Relaxed structures: Si0.09375Ge0.90625/Si0.21875Ge0.78125 on Si0.5Ge0.5(001)

Each layer is strained to the substrate's lattice, and an alloy is one quasirandom cell.

A superlattice of the two layers (Ge78Si18), relaxed in r2SCAN:
96
Lattice="7.8362 0 0 0 7.8362 0 0 0 33.9973" pbc="T T T"
Si 0.025 0.027 0.722
Ge -0.001 3.891 0.663
Ge 3.919 3.922 0.696
Ge 3.892 7.834 0.744
Si 1.928 0.006 2.108
Ge 5.909 0.026 2.123
Ge 1.951 3.915 2.11
Ge 5.885 3.894 2.126
Ge 1.954 1.933 3.52
Si 5.881 1.959 3.532
Ge 1.947 5.905 3.512
Ge 5.888 5.878 3.536
Ge 3.943 1.955 4.933
Ge 7.81 1.958 4.94
Ge 3.913 5.883 4.95
Ge 0.004 5.879 4.968
Ge 3.923 0.004 6.386
Ge 7.832 0.007 6.389
Ge -0.001 3.913 6.386
Ge 3.919 3.915 6.383
Ge 1.959 0.005 7.817
Ge 5.878 0 7.824
Ge 1.955 3.914 7.823
Ge 5.881 3.919 7.83
Ge 1.954 1.957 9.258
Ge 5.883 1.953 9.263
Ge 1.954 5.88 9.258
Ge 5.884 5.884 9.264
Ge 0.004 1.932 10.71
Ge 3.915 1.956 10.681
Ge 0 5.904 10.717
Ge 3.92 5.88 10.688
Si 0.02 0.004 12.126
Ge 3.896 0.004 12.124
Ge 3.924 3.913 12.112
Ge 7.831 3.914 12.127
Si 1.934 0 13.494
Ge 5.903 0.029 13.52
Ge 1.967 3.919 13.543
Ge 5.87 3.889 13.571
Ge 1.959 1.914 14.923
Ge 1.962 5.923 14.927
Si 5.876 1.939 14.958
Ge 5.872 5.896 14.951
Ge 7.819 1.941 16.346
Ge 3.935 1.907 16.36
Ge 0.004 5.895 16.361
Ge 3.913 5.927 16.389
Ge 0 0 17.819
Si 3.917 0.008 17.824
Ge 0.006 3.917 17.758
Ge 3.913 3.909 17.755
Si 5.855 0.004 19.17
Ge 1.959 3.935 19.199
Ge 5.878 3.912 19.183
Si 1.981 7.822 19.184
Ge 1.936 1.929 20.591
Ge 5.9 1.923 20.596
Si 1.966 5.907 20.559
Ge 5.869 5.911 20.574
Si 0.005 1.943 21.996
Ge 3.914 1.948 22.005
Ge 0.033 5.893 21.968
Ge 3.884 5.89 21.988
Ge 0.032 0.022 23.414
Ge 3.887 0.002 23.448
Ge 0.005 3.896 23.378
Ge 3.913 3.917 23.414
Si 1.951 0.008 24.837
Ge 5.886 0.004 24.832
Ge 1.953 3.908 24.841
Ge 5.883 3.913 24.836
Ge 1.959 5.91 26.231
Ge 1.935 1.923 26.262
Ge 5.9 1.951 26.287
Ge 5.877 5.884 26.257
Si 0.01 1.945 27.673
Ge 3.908 1.922 27.7
Ge 0.005 5.889 27.667
Ge 3.912 5.913 27.693
Ge 0.005 0.023 29.099
Si 3.913 0 29.127
Ge 0.011 3.893 29.05
Ge 3.908 3.917 29.094
Si 5.86 0.007 30.457
Ge 1.943 3.938 30.522
Ge 5.893 3.907 30.494
Si 1.976 7.817 30.484
Ge 1.932 1.919 31.895
Ge 5.905 1.912 31.9
Si 1.951 5.916 31.874
Ge 5.885 5.919 31.866
Si 0.005 1.911 33.312
Ge 3.915 1.944 33.298
Ge 0.025 5.927 33.297
Ge 3.894 5.895 33.271
